Relaxed structures from a DFT study of interstitial O near the interface of amorphous HfO2 on amorphous InGaZnO4

They can include metastable forms and reference structures, such as a clean host or a free molecule. Learned potentials proposed many of the starting structures, and made any amorphous part.

A periodic cell (Ga20Hf40In20O161Zn20), relaxed in r2SCAN:
261
Lattice="11 0 0 0 11 0 0 0 26.3517" pbc="T T T"
O 7.827 1.069 0.038
O 6.023 8.415 0.116
In 1.696 9.322 0.24
O 5.162 0.087 0.464
O 4.332 5.724 0.48
Ga 0.838 4.349 0.723
O 3.404 8.28 0.712
In 9.482 2.183 0.871
O 10.362 5.627 0.941
Zn 5.229 2.029 0.988
O 0.174 7.992 1.124
O 7.602 9.801 1.539
Zn 6.961 7.521 1.599
O 7.163 5.441 1.699
In 4.822 9.581 1.836
In 1.866 1.058 1.916
In 9.674 9.591 1.865
O 0.726 10.313 1.859
O 0.737 2.857 1.991
O 1.816 5.374 1.998
Zn 7.25 0.617 2.072
O 3.649 2.166 2.193
O 6.608 2.44 2.35
Ga 8.963 5.536 2.287
In 3.603 6.622 2.264
O 8.764 7.484 2.321
Ga 0.61 6.775 2.461
O 9.237 0.88 2.64
O 9.204 3.681 2.654
O 5.348 7.764 2.798
O 3.185 10.459 2.849
Zn 2.925 3.782 2.897
Zn 6.156 4.223 2.882
O 1.936 7.832 3.15
O 5.832 10.88 3.408
O 4.484 4.884 3.474
Ga 1.589 9.629 3.582
Zn 4.218 0.96 3.715
O 10.437 5.953 3.669
Zn 8.124 2.473 3.845
In 0.09 3.867 3.792
O 10.317 9.329 3.934
O 1.215 0.648 4.099
O 7.669 6.012 4.528
In 9.121 7.638 4.534
In 10.183 0.415 4.596
O 1.98 4.012 4.595
In 5.792 7.212 4.766
O 3.669 6.837 4.938
Ga 6.827 10.408 4.853
O 6.763 3.293 5.032
O 7.289 8.682 5.002
O 8.16 0.707 5.232
O 10.196 2.659 5.205
O 3.738 1.765 5.393
O 2.053 9.454 5.44
In 3.642 4.818 5.554
Ga 7.266 4.832 5.887
In 2.019 0.654 6.086
Zn 5.426 2.186 6.075
Ga 2.993 8.027 6.118
O 5.969 0.111 6.344
O 5.641 5.628 6.317
O 9.916 7.553 6.487
O 10.959 10.773 6.496
O 4.754 8.486 6.708
Zn 0.392 8.827 6.773
Ga 10.644 3.085 6.945
Ga 7.738 1.005 7.091
O 0.077 4.797 7.437
O 8.345 4.919 7.386
O 1.823 7.452 7.398
Ga 4.869 10.155 7.479
O 1.009 1.954 7.612
O 3.284 4.514 7.579
Ga 9.766 6.13 7.595
O 6.471 2.281 7.705
Zn 5.562 6.987 7.728
O 3.139 10.755 7.696
O 9.201 2.191 7.762
Zn 1.748 5.633 8.098
O 8.456 10.625 8.083
In 10.407 0.419 8.435
O 7.219 7.288 8.669
O 0.59 9.555 8.836
In 7.828 3.492 8.923
O 5.744 10.428 9.054
Zn 2.037 2.286 9.174
Ga 2.369 10.011 9.235
Ga 4.207 4.543 9.263
O 4.54 6.437 9.26
O 10.279 6.704 9.334
In 7.578 9.203 9.267
Zn 5.527 1.433 9.438
O 3.946 2.692 9.549
O 3.652 8.894 9.902
O 6.127 4.478 10.019
O 2.418 5.41 10.11
Ga 10.914 8.359 10.094
O 2.186 0.474 10.286
O 7.218 1.97 10.263
O 10.142 0.945 10.403
In 6.367 6.59 10.539
Ga 3.172 7.159 10.527
O 9.062 3.986 10.584
O 9.285 9.059 10.62
Ga 9.666 5.71 10.784
O 1.367 2.769 10.961
Ga 4.915 9.882 11.005
O 1.418 7.912 11.081
O 6.471 8.772 11.074
O 5.098 0.703 11.296
In 8.355 0.657 11.337
Zn 0.685 0.609 11.563
In 3.417 1.842 11.587
Ga 1.732 4.427 11.646
O 8.213 6.454 11.61
Zn 6.807 3.356 11.697
O 0.033 5.24 11.918
O 4.572 6.743 11.868
O 3.52 3.925 12.14
In 9.917 3.252 12.45
In 8.598 8.443 12.575
O 4.139 9.419 12.63
O 0.333 9.949 12.568
O 7.982 2.186 12.859
Ga 4.505 5.221 12.88
Ga 1.105 8.325 12.983
O 8.1 10.51 12.998
O 10.806 1.552 13.188
O 6.235 4.54 13.155
O 2.691 1.015 13.346
Zn 5.471 8.221 13.271
O 10.418 7.497 13.38
O 2.053 6.696 13.48
O 1.18 3.916 13.597
Zn 7.784 5.803 13.751
O 7.168 7.613 13.799
Zn 10.306 10.71 13.942
O 9.405 4.619 13.997
Zn 3.347 10.269 14.136
Hf 0.264 5.74 14.153
Hf 1.452 2.11 14.46
Hf 7.465 1.003 14.573
O 4.284 5.513 14.696
O 1.861 8.836 14.78
O 5.692 2.289 15.008
O 4.66 8.38 15.09
Hf 3.072 7.129 15.313
Hf 5.69 4.249 15.411
O 8.999 10.896 15.354
O 0.705 0.314 15.53
O 6.111 10.866 15.613
O 8.46 2.357 15.706
O 2.888 2.655 15.829
O 7.371 5.191 15.77
O 0.098 2.788 15.92
O 1.68 5.655 15.862
O 10.226 6.011 15.932
O 3.394 10.758 16.034
Hf 9.257 4.235 16.199
Hf 4.518 1.311 16.461
Hf 10.023 1.138 16.57
Hf 5.856 9.095 16.57
O 7.606 8.309 16.745
Hf 1.332 9.714 16.702
O 5.199 6.937 17.032
O 10.856 8.242 17.146
O 2.493 7.863 17.175
O 5.369 4.059 17.334
Hf 1.776 3.351 17.48
Hf 0.63 6.393 17.476
O 10.907 4.325 17.65
O 10.477 10.569 17.818
O 5.772 1.287 18.023
O 8.372 4.494 17.991
Hf 6.782 5.832 18.148
Hf 9.031 8.739 18.076
O 3.425 2.225 18.246
O 9.336 1.955 18.286
O 2.281 10.252 18.339
O 5.166 9.624 18.432
O 4.887 6.884 18.481
O 2.107 5.118 18.591
O 7.98 10.399 18.59
O 0.993 1.984 18.66
O 8.092 7.106 19.055
Hf 3.487 8.477 19.087
Hf 5.196 3.043 19.176
Hf 9.88 3.738 19.328
O 10.581 6.062 19.336
Hf 9.638 0.402 19.623
Hf 2.518 0.815 19.663
O 6.178 4.839 19.742
O 1.606 7.741 19.692
Hf 6.314 0.132 19.75
O 9.928 8.809 19.994
O 6.827 2.267 20.142
O 4.505 1.213 20.354
Hf 1.352 5.736 20.408
O 0.484 0.104 20.595
O 8.726 4.732 20.628
O 2.987 9.885 20.619
O 9.705 2.145 20.742
O 4.174 3.818 20.822
O 0.459 3.979 20.753
O 4.185 7.525 20.761
O 8.102 0.104 20.933
Hf 9.221 6.721 20.885
Hf 0.719 9.075 21.057
O 2.236 1.952 21.377
O 5.933 9.887 21.44
Hf 7.35 3.581 21.588
Hf 4.553 5.684 21.747
O 0.117 6.998 21.765
O 7.812 7.821 21.816
Hf 0.352 2.183 21.876
O 2.462 5.887 22.07
Hf 4.058 2.293 22.335
O 6.445 5.245 22.314
Hf 4.125 9.2 22.295
Hf 7.866 9.754 22.395
O 2.03 8.671 22.613
O 10.029 9.513 22.586
O 3.992 0.2 22.85
O 6.074 2.413 22.836
O 8.934 5.776 22.914
O 8.569 3.003 23.143
O 5.021 7.393 23.168
O 4.081 4.276 23.271
O 0.583 0.784 23.465
O 0.322 3.358 23.518
Hf 1.46 6.966 23.506
Hf 7.209 6.744 23.581
O 8.488 0.149 23.992
O 7.239 8.769 24.128
O 3.187 2.083 24.285
Hf 9.636 4.407 24.279
Hf 10.35 10.411 24.382
O 6.079 0.303 24.548
Hf 7.255 2.005 24.512
O 0.032 6.007 24.636
O 3.885 9.269 24.555
O 2.892 6.352 24.747
Hf 4.08 0.242 24.885
O 5.839 5.831 24.913
O 0.565 8.617 24.899
Hf 1.152 2.061 25.016
Hf 3.985 4.357 25.246
O 8.402 6.354 25.338
Hf 4.529 7.419 25.365
O 8.21 3.583 25.567
O 5.525 3.038 25.703
Hf 7.228 10.047 25.797
O 10.741 0.815 25.922
O 10.7 3.374 25.926
Hf 10.094 7.266 25.896
O 9.259 9.264 25.913
O 2.231 3.675 26.027
O 2.338 0.393 26.133
Zn 6.922 4.894 26.222

A periodic cell (Ga20Hf40In20O161Zn20), relaxed in r2SCAN:
261
Lattice="11 0 0 0 11 0 0 0 26.3517" pbc="T T T"
O 7.897 1.006 0.071
O 6.061 8.396 0.097
In 1.724 9.312 0.223
O 4.353 5.722 0.44
O 5.156 0.105 0.508
Ga 0.88 4.341 0.713
O 3.435 8.269 0.694
In 9.536 2.187 0.878
O 10.405 5.616 0.924
Zn 5.232 2.044 1.004
O 0.208 7.974 1.105
Zn 6.979 7.493 1.593
O 7.633 9.759 1.553
O 7.184 5.423 1.676
In 4.835 9.568 1.84
O 0.743 10.299 1.845
In 1.884 1.043 1.914
In 9.704 9.566 1.857
O 0.737 2.837 1.974
O 1.846 5.353 2.003
Zn 7.269 0.596 2.059
O 3.656 2.159 2.21
Ga 8.991 5.517 2.247
In 3.628 6.606 2.225
O 8.788 7.456 2.316
O 6.625 2.427 2.359
Ga 0.634 6.759 2.453
O 9.255 0.872 2.644
O 9.223 3.672 2.647
O 5.364 7.747 2.788
Zn 2.954 3.779 2.909
Zn 6.186 4.22 2.883
O 3.195 10.441 2.855
O 1.961 7.819 3.134
O 5.849 10.865 3.402
O 4.511 4.888 3.474
Ga 1.598 9.61 3.579
Zn 4.23 0.938 3.719
O 10.459 5.936 3.659
Zn 8.137 2.455 3.836
In 0.105 3.851 3.785
O 10.338 9.304 3.928
O 1.221 0.63 4.096
O 7.662 5.995 4.53
In 9.127 7.611 4.52
In 10.188 0.396 4.589
O 1.993 3.996 4.598
In 5.791 7.192 4.761
Ga 6.839 10.387 4.847
O 6.775 3.272 5.035
O 3.672 6.827 4.952
O 7.294 8.66 4.998
O 8.167 0.688 5.231
O 10.2 2.648 5.198
O 3.737 1.737 5.397
O 2.05 9.436 5.442
In 3.646 4.812 5.562
Ga 7.263 4.816 5.886
In 2.015 0.635 6.088
Zn 5.427 2.171 6.062
Ga 2.993 8.016 6.13
O 5.971 0.096 6.332
O 5.637 5.606 6.325
O 9.915 7.535 6.479
O 10.955 10.76 6.496
O 4.752 8.475 6.719
Zn 0.388 8.815 6.766
Ga 10.633 3.07 6.941
Ga 7.731 0.993 7.083
O 0.07 4.781 7.437
O 8.334 4.908 7.391
O 1.819 7.443 7.41
Ga 4.869 10.15 7.472
O 0.997 1.94 7.611
O 3.275 4.505 7.588
Ga 9.759 6.113 7.587
O 6.455 2.262 7.702
Zn 5.549 6.966 7.733
O 3.134 10.735 7.706
O 9.187 2.183 7.762
Zn 1.738 5.623 8.1
O 8.447 10.612 8.074
In 10.394 0.407 8.436
O 7.193 7.273 8.689
O 0.588 9.548 8.835
In 7.794 3.48 8.916
O 5.734 10.417 9.051
Zn 2.015 2.288 9.171
Ga 4.19 4.541 9.271
O 4.505 6.447 9.266
O 10.251 6.687 9.332
In 7.552 9.197 9.254
Ga 2.369 10.007 9.252
Zn 5.493 1.402 9.44
O 3.928 2.684 9.56
O 6.092 4.484 10.022
O 3.629 8.906 9.995
O 2.396 5.398 10.122
Ga 10.892 8.346 10.071
O 2.148 0.474 10.288
O 7.168 1.973 10.266
O 10.097 0.943 10.402
Ga 3.145 7.145 10.547
O 9.002 3.982 10.592
In 6.322 6.602 10.56
O 9.266 9.047 10.595
Ga 9.621 5.704 10.78
O 1.343 2.767 10.956
O 1.381 7.898 11.076
O 6.478 8.774 11.086
Ga 4.912 9.849 11.087
O 5.055 0.676 11.31
In 8.309 0.666 11.34
Zn 0.643 0.602 11.56
In 3.385 1.846 11.578
O 8.176 6.447 11.625
Zn 6.77 3.369 11.692
Ga 1.699 4.421 11.653
O 10.985 5.222 11.912
O 4.537 6.746 11.889
O 3.486 3.921 12.173
In 9.86 3.239 12.448
In 8.567 8.458 12.538
O 0.268 9.935 12.556
O 4.211 9.411 12.761
O 7.914 2.181 12.871
Ga 4.462 5.233 12.903
Ga 1.042 8.309 12.964
O 8.049 10.513 12.996
O 10.748 1.543 13.181
O 6.205 4.557 13.159
O 2.623 1.01 13.319
O 2.001 6.67 13.447
O 10.37 7.479 13.376
Zn 5.502 8.264 13.482
O 1.133 3.9 13.589
Zn 7.78 5.823 13.726
O 7.207 7.646 13.845
Zn 10.252 10.704 13.94
O 9.359 4.595 13.999
Hf 0.204 5.715 14.137
Zn 3.256 10.304 14.128
Hf 1.397 2.099 14.456
Hf 7.392 0.973 14.584
O 4.262 5.503 14.742
O 1.841 8.838 14.73
O 5.614 2.262 15.009
Hf 2.982 7.125 15.277
O 4.698 8.232 15.321
Hf 5.701 4.232 15.374
O 8.93 10.878 15.358
O 0.645 0.307 15.49
O 8.373 2.36 15.709
O 7.342 5.288 15.733
O 6.047 10.829 15.653
O 2.827 2.603 15.845
O 1.614 5.645 15.816
O 0.04 2.79 15.92
O 10.166 5.987 15.927
O 3.308 10.732 16.027
Hf 9.192 4.227 16.222
Hf 4.479 1.264 16.454
Hf 9.968 1.13 16.555
Hf 1.311 9.725 16.701
Hf 5.87 9.059 16.753
O 7.531 7.968 16.865
O 2.401 7.826 17.133
O 10.807 8.239 17.105
O 5.488 4.258 17.308
Hf 0.562 6.378 17.441
Hf 1.697 3.318 17.483
O 10.8 4.288 17.699
O 5.142 7.404 17.846
O 10.501 10.581 17.765
Hf 6.849 6.173 17.886
O 5.799 1.437 17.953
O 8.277 4.581 17.985
Hf 9.057 8.717 18.131
O 9.31 1.917 18.29
O 3.446 2.322 18.267
O 2.281 10.234 18.332
O 7.913 10.329 18.44
O 1.993 5.111 18.531
O 5.104 9.891 18.49
O 1.014 1.893 18.618
Hf 3.585 8.459 19.007
Hf 5.214 3.146 19.087
O 8.113 7.144 19.159
O 10.538 6.176 19.322
Hf 9.719 3.695 19.355
O 4.336 5.26 19.446
Hf 9.76 0.351 19.626
O 5.806 5.408 19.64
Hf 6.35 0.233 19.69
Hf 2.581 0.802 19.662
O 1.7 7.755 19.69
O 10.025 9.065 19.91
O 6.951 2.389 19.986
O 4.569 1.221 20.314
Hf 1.333 5.773 20.355
O 0.623 0.176 20.627
O 8.546 4.693 20.629
O 3.002 9.912 20.61
O 9.789 2.09 20.745
O 0.356 4.039 20.707
O 4.32 7.677 20.706
O 8.15 0.099 20.825
Hf 9.212 6.609 20.947
Hf 0.838 9.11 21.035
O 5.022 3.63 21.103
O 2.36 2.156 21.286
O 6.001 9.968 21.451
Hf 4.634 5.743 21.631
Hf 7.159 3.514 21.674
O 0.149 7.034 21.728
Hf 0.448 2.22 21.829
O 7.904 7.856 21.812
O 2.526 5.889 21.958
O 6.522 5.341 22.29
Hf 4.201 9.214 22.254
Hf 4.142 2.242 22.378
Hf 7.911 9.79 22.356
O 10.102 9.572 22.536
O 2.101 8.658 22.599
O 4.014 0.203 22.864
O 9.008 5.791 22.91
O 6.136 2.243 22.962
O 5.066 7.41 23.124
O 8.536 3.05 23.176
O 4.077 4.275 23.216
O 0.679 0.801 23.431
O 0.347 3.358 23.493
Hf 1.515 6.945 23.452
Hf 7.265 6.763 23.587
O 8.555 0.179 23.957
O 7.315 8.783 24.103
O 3.283 2.098 24.341
Hf 9.663 4.394 24.291
Hf 10.421 10.422 24.339
O 6.135 0.245 24.613
Hf 7.36 1.942 24.574
O 0.094 5.999 24.608
O 3.93 9.258 24.552
O 2.94 6.331 24.69
Hf 4.133 0.214 24.916
O 5.893 5.835 24.892
O 0.614 8.612 24.863
Hf 1.201 2.065 25
Hf 4.01 4.334 25.188
O 8.468 6.316 25.32
Hf 4.56 7.402 25.338
O 8.287 3.536 25.642
O 5.588 3.076 25.744
Hf 7.29 9.993 25.808
O 10.785 0.825 25.884
O 10.759 3.371 25.903
Hf 10.152 7.256 25.861
O 9.319 9.258 25.889
O 2.27 3.68 26.016
O 2.367 0.378 26.128
Zn 6.899 4.809 26.216

A periodic cell (Ga20Hf40In20O161Zn20, charge +1, net moment 1 μB), relaxed in r2SCAN:
261
Lattice="11 0 0 0 11 0 0 0 26.3517" pbc="T T T"
O 7.823 1.025 0.049
O 6.015 8.374 0.106
In 1.69 9.295 0.25
O 5.145 0.068 0.461
O 4.341 5.699 0.45
Ga 0.826 4.332 0.737
O 3.407 8.255 0.691
In 9.464 2.17 0.896
O 10.325 5.585 0.912
Zn 5.211 2.009 1.009
O 0.185 7.952 1.123
O 7.583 9.768 1.536
Zn 6.963 7.524 1.619
O 7.154 5.436 1.709
In 4.812 9.563 1.833
In 1.854 1.04 1.919
In 9.666 9.579 1.869
O 0.719 10.292 1.852
O 0.736 2.847 2.005
O 1.811 5.368 1.992
Zn 7.238 0.589 2.068
O 3.636 2.149 2.198
In 3.614 6.594 2.245
O 6.618 2.424 2.335
Ga 8.958 5.52 2.29
O 8.779 7.473 2.3
Ga 0.629 6.774 2.483
O 9.237 0.843 2.631
O 9.201 3.663 2.67
O 5.342 7.752 2.795
O 3.179 10.443 2.838
Zn 2.917 3.763 2.909
Zn 6.163 4.201 2.904
O 1.96 7.828 3.148
O 5.825 10.867 3.402
O 4.478 4.873 3.46
Ga 1.59 9.617 3.591
Zn 4.205 0.936 3.719
O 10.439 5.942 3.66
Zn 8.118 2.447 3.847
In 0.091 3.859 3.803
O 10.331 9.316 3.932
O 1.224 0.627 4.098
O 7.678 6.018 4.51
In 9.132 7.634 4.531
In 10.194 0.406 4.597
O 1.981 4.016 4.603
In 5.795 7.219 4.766
Ga 6.837 10.409 4.839
O 3.676 6.83 4.948
O 6.75 3.308 4.999
O 7.302 8.684 4.986
O 8.169 0.715 5.216
O 10.218 2.64 5.213
O 3.735 1.752 5.391
O 2.066 9.443 5.449
In 3.653 4.815 5.552
Ga 7.277 4.835 5.865
In 2.03 0.641 6.097
Zn 5.425 2.186 6.061
Ga 3.011 8.022 6.132
O 5.983 0.121 6.322
O 5.656 5.628 6.31
O 9.945 7.554 6.476
O 10.976 10.768 6.495
O 4.778 8.488 6.698
Zn 0.42 8.826 6.779
Ga 10.665 3.077 6.95
Ga 7.748 1.01 7.082
O 0.099 4.791 7.434
O 8.364 4.929 7.357
O 1.851 7.451 7.424
Ga 4.902 10.158 7.465
O 1.027 1.946 7.63
O 3.304 4.491 7.578
Ga 9.793 6.128 7.576
O 6.479 2.291 7.676
Zn 5.588 6.985 7.717
O 3.169 10.746 7.708
O 9.211 2.196 7.759
Zn 1.771 5.622 8.091
O 8.481 10.633 8.07
In 10.43 0.421 8.43
O 7.227 7.295 8.679
O 0.647 9.579 8.848
In 7.823 3.507 8.883
O 5.782 10.431 9.028
Zn 2.057 2.297 9.192
O 4.527 6.463 9.232
Ga 4.232 4.547 9.251
O 10.293 6.715 9.315
In 7.585 9.218 9.25
Ga 2.429 10.036 9.27
Zn 5.517 1.394 9.437
O 3.967 2.692 9.581
O 6.131 4.513 9.987
O 3.679 8.939 10.04
O 2.437 5.397 10.105
Ga 10.946 8.364 10.068
O 7.198 1.99 10.229
O 2.224 0.504 10.31
O 10.159 0.972 10.393
O 9.053 4.011 10.549
In 6.356 6.625 10.54
Ga 3.181 7.158 10.509
O 9.321 9.077 10.591
Ga 9.669 5.73 10.757
O 1.342 2.776 10.976
O 1.429 7.893 11.076
O 6.533 8.789 11.098
Ga 4.954 9.836 11.172
O 5.117 0.663 11.324
In 8.354 0.679 11.279
Zn 0.7 0.633 11.548
In 3.457 1.84 11.615
Zn 6.847 3.397 11.644
Ga 1.748 4.43 11.632
O 8.221 6.468 11.606
O 4.568 6.778 11.84
O 0.039 5.253 11.897
O 3.526 3.924 12.158
In 9.969 3.254 12.378
In 8.6 8.473 12.523
O 0.409 9.975 12.571
O 8.04 2.233 12.787
Ga 4.499 5.268 12.835
O 4.297 9.422 12.87
Ga 1.132 8.34 12.973
O 8.119 10.54 12.952
O 6.254 4.589 13.087
O 10.818 1.556 13.184
O 2.709 1.024 13.381
O 10.438 7.527 13.358
O 2.066 6.736 13.503
O 1.192 3.945 13.59
Zn 5.585 8.28 13.59
Zn 7.835 5.811 13.668
O 7.282 7.628 13.863
Zn 10.355 10.71 13.924
O 9.412 4.618 13.961
Hf 0.265 5.763 14.117
Zn 3.337 10.345 14.254
Hf 7.523 1.026 14.478
Hf 1.434 2.13 14.451
O 4.302 5.532 14.658
O 5.716 2.244 14.774
O 1.906 8.881 14.834
Hf 5.723 4.204 15.249
O 9.054 10.905 15.31
Hf 3.044 7.115 15.354
O 4.74 8.276 15.429
O 0.747 0.331 15.579
O 8.446 2.371 15.672
O 6.298 10.932 15.662
O 7.336 5.209 15.782
O 2.825 2.606 15.857
O 0.054 2.81 15.889
O 1.673 5.663 15.87
O 10.221 6.025 15.888
Hf 9.298 4.225 16.134
O 3.711 10.751 16.139
Hf 4.624 1.493 16.442
Hf 10.01 1.156 16.563
Hf 5.744 9.398 16.746
Hf 1.195 9.681 16.747
O 5.167 3.62 17.015
O 7.293 8.137 16.991
O 4.749 6.354 17.082
O 10.728 8.237 17.148
O 2.364 7.867 17.221
Hf 1.787 3.377 17.493
Hf 0.575 6.401 17.474
O 10.916 4.343 17.627
O 10.409 10.586 17.806
O 8.441 4.59 17.917
Hf 7.001 6.027 17.904
O 5.759 1.265 18.061
O 4.939 7.221 18.075
Hf 8.942 8.785 18.122
O 9.288 1.966 18.279
O 3.382 2.279 18.335
O 2.179 10.3 18.332
O 2.089 5.175 18.605
O 7.863 10.424 18.564
O 0.935 2.037 18.663
O 5.066 9.709 18.652
Hf 5.207 3.128 19.112
O 8.167 7.137 19.123
Hf 3.322 8.57 19.121
O 5.976 5.018 19.195
Hf 9.867 3.728 19.297
O 10.548 6.075 19.337
Hf 9.579 0.405 19.644
Hf 2.477 0.879 19.67
O 1.492 7.806 19.74
Hf 6.235 0.177 19.83
O 9.871 9.037 19.954
O 6.8 2.384 20.168
O 4.487 1.24 20.403
Hf 1.314 5.772 20.413
O 8.601 4.696 20.508
O 0.439 0.189 20.623
O 2.908 9.941 20.642
O 4.112 7.505 20.659
O 9.637 2.176 20.766
O 4.246 3.871 20.791
O 0.389 4.02 20.759
Hf 9.188 6.598 20.915
O 8.042 0.126 20.956
Hf 0.624 9.148 21.118
O 2.215 2.032 21.373
O 5.91 9.864 21.502
Hf 7.452 3.504 21.704
Hf 4.499 5.712 21.751
O 0.042 7.007 21.782
O 7.862 7.787 21.838
Hf 0.318 2.2 21.887
O 2.412 5.892 22.075
O 6.43 5.229 22.151
Hf 4.062 2.318 22.316
Hf 4.079 9.223 22.307
Hf 7.845 9.729 22.413
O 1.994 8.673 22.616
O 10.034 9.522 22.584
O 3.957 0.209 22.851
O 6.074 2.423 22.878
O 8.859 5.583 22.861
O 4.996 7.37 23.12
O 4.056 4.282 23.25
O 8.607 2.877 23.258
O 0.56 0.782 23.461
O 0.319 3.36 23.537
Hf 7.181 6.688 23.542
Hf 1.423 6.969 23.518
O 8.461 0.064 24.02
O 7.207 8.706 24.118
O 3.192 2.098 24.289
Hf 9.62 4.376 24.354
Hf 10.339 10.402 24.411
O 6.066 0.271 24.548
O 3.89 9.258 24.529
Hf 7.218 1.983 24.591
O 10.992 5.997 24.622
O 2.869 6.352 24.739
Hf 4.067 0.241 24.888
O 5.82 5.786 24.86
O 0.543 8.598 24.908
Hf 1.145 2.044 25.015
Hf 3.962 4.324 25.231
O 8.399 6.309 25.273
Hf 4.521 7.4 25.346
O 8.181 3.571 25.639
O 5.503 3.002 25.706
Hf 7.215 10.002 25.79
O 10.73 0.79 25.925
O 10.692 3.331 25.944
Hf 10.071 7.243 25.913
O 9.242 9.227 25.923
O 2.21 3.669 26.026
O 2.326 0.375 26.122
Zn 6.882 4.906 26.238
